Relaxed crystal structures

K2Hf(AsO4)2 (P-3), relaxed in r2SCAN:
{"group": "P-3", "cell": {"a": 5.257, "c": 9.311}, "sites": [["Hf", "1a", 0, 0, 0], ["As", "2d", "1/3", "2/3", 0.1904], ["K", "2d", "1/3", "2/3", 0.6476], ["O", "2d", "1/3", "2/3", 0.3686], ["O", "6g", 0.2895, 0.343, 0.1304]]}

BaMg2(AsO4)2 (R-3), relaxed in r2SCAN:
{"group": "R-3", "cell": {"a": 5.004, "c": 23.404}, "sites": [["Ba", "3a", 0, 0, 0], ["Mg", "6c", 0, 0, 0.1702], ["As", "6c", 0, 0, 0.4262], ["O", "6c", 0, 0, 0.3552], ["O", "18f", 0.0166, 0.338, 0.1162]]}

BaZn2(AsO4)2 (R-3), relaxed in r2SCAN:
{"group": "R-3", "cell": {"a": 5.017, "c": 23.464}, "sites": [["Ba", "3a", 0, 0, 0], ["Zn", "6c", 0, 0, 0.1715], ["As", "6c", 0, 0, 0.4252], ["O", "6c", 0, 0, 0.3544], ["O", "18f", 0.0167, 0.3368, 0.1149]]}

BaZn2(AsO4)2 (R-3), relaxed in PBEsol:
{"group": "R-3", "cell": {"a": 5.014, "c": 23.254}, "sites": [["Ba", "3a", 0, 0, 0], ["Zn", "6c", 0, 0, 0.172], ["As", "6c", 0, 0, 0.4246], ["O", "6c", 0, 0, 0.3528], ["O", "18f", 0.0144, 0.333, 0.1143]]}

BaZn2(AsO4)2 (P21/c), relaxed in r2SCAN:
{"group": "P2_1/c", "cell": {"a": 8.829, "b": 10.027, "c": 9.408, "beta": 91.43}, "sites": [["Ba", "4e", 0.249, 0.0854, 0.1096], ["Zn", "4e", 0.0803, 0.6857, 0.0569], ["Zn", "4e", 0.4292, 0.0759, 0.7193], ["As", "4e", 0.0599, 0.086, 0.7431], ["As", "4e", 0.4475, 0.7006, 0.0671], ["O", "4e", 0.0094, 0.0638, 0.3076], ["O", "4e", 0.0545, 0.6308, 0.6226], ["O", "4e", 0.06, 0.1958, 0.6082], ["O", "4e", 0.2365, 0.0798, 0.8172], ["O", "4e", 0.282, 0.6421, 0.0021], ["O", "4e", 0.4197, 0.1944, 0.5595], ["O", "4e", 0.4381, 0.6382, 0.6208], ["O", "4e", 0.49, 0.1031, 0.296]]}

BaZn2(AsO4)2 (C2/c), relaxed in r2SCAN:
{"group": "I2/c", "cell": {"a": 9.018, "b": 13.562, "c": 14.961, "beta": 114.51}, "sites": [["Ba", "8f", 0.2762, 0.0021, 0.0597], ["As", "8f", 0.0106, 0.1754, 0.1011], ["Zn", "8f", 0.006, 0.1828, 0.628], ["Zn", "8f", 0.7091, 0.133, 0.1767], ["As", "8f", 0.6829, 0.1074, 0.6715], ["O", "8f", 0.9997, 0.1253, -0.0057], ["O", "8f", 0.5983, 1.0056, 0.138], ["O", "8f", 0.8515, 0.1197, 0.1112], ["O", "8f", 0.7941, 0.1303, 0.6069], ["O", "8f", 0.003, 0.2985, 0.106], ["O", "8f", 0.0131, 0.3226, 0.6365], ["O", "8f", 0.1961, 0.1357, 0.1825], ["O", "8f", 0.2045, 0.1103, 0.7062]]}

K2Sn(AsO4)2 (P-3), relaxed in r2SCAN:
{"group": "P-3", "cell": {"a": 5.128, "c": 9.376}, "sites": [["Sn", "1a", 0, 0, 0], ["As", "2d", "1/3", "2/3", 0.1852], ["K", "2d", "1/3", "2/3", 0.6422], ["O", "2d", "1/3", "2/3", 0.3626], ["O", "6g", 0.3045, 0.3382, 0.1294]]}

K8Sn4(AsO3)(AsO4)7 (P3), no spin, relaxed in r2SCAN:
{"group": "P3", "cell": {"a": 10.312, "c": 9.269}, "sites": [["Sn", "1a", 0, 0, 0], ["Sn", "3d", 0.5042, 0.0056, 0.0109], ["As", "1c", "2/3", "1/3", 0.2193], ["As", "3d", 0.1663, 0.3328, 0.1905], ["As", "1b", "1/3", "2/3", 0.8277], ["As", "3d", 0.3354, 0.168, 0.818], ["K", "1c", "2/3", "1/3", 0.656], ["K", "3d", 0.17, 0.3398, 0.6523], ["K", "1b", "1/3", "2/3", 0.3639], ["K", "3d", 0.3132, 0.1568, 0.3591], ["O", "3d", 0.1648, 0.3275, 0.3702], ["O", "1b", "1/3", "2/3", 0.6476], ["O", "3d", 0.341, 0.1725, 0.6384], ["O", "3d", 0.1495, 0.169, 0.1313], ["O", "3d", 0.6507, 0.1703, 0.1431], ["O", "3d", 0.1515, 0.6695, 0.1377], ["O", "3d", 0.6527, 0.6696, 0.1373], ["O", "3d", 0.8493, 0.8306, 0.8695], ["O", "3d", 0.3522, 0.8327, 0.8819], ["O", "3d", 0.849, 0.3315, 0.8748], ["O", "3d", 0.3491, 0.33, 0.8771]]}
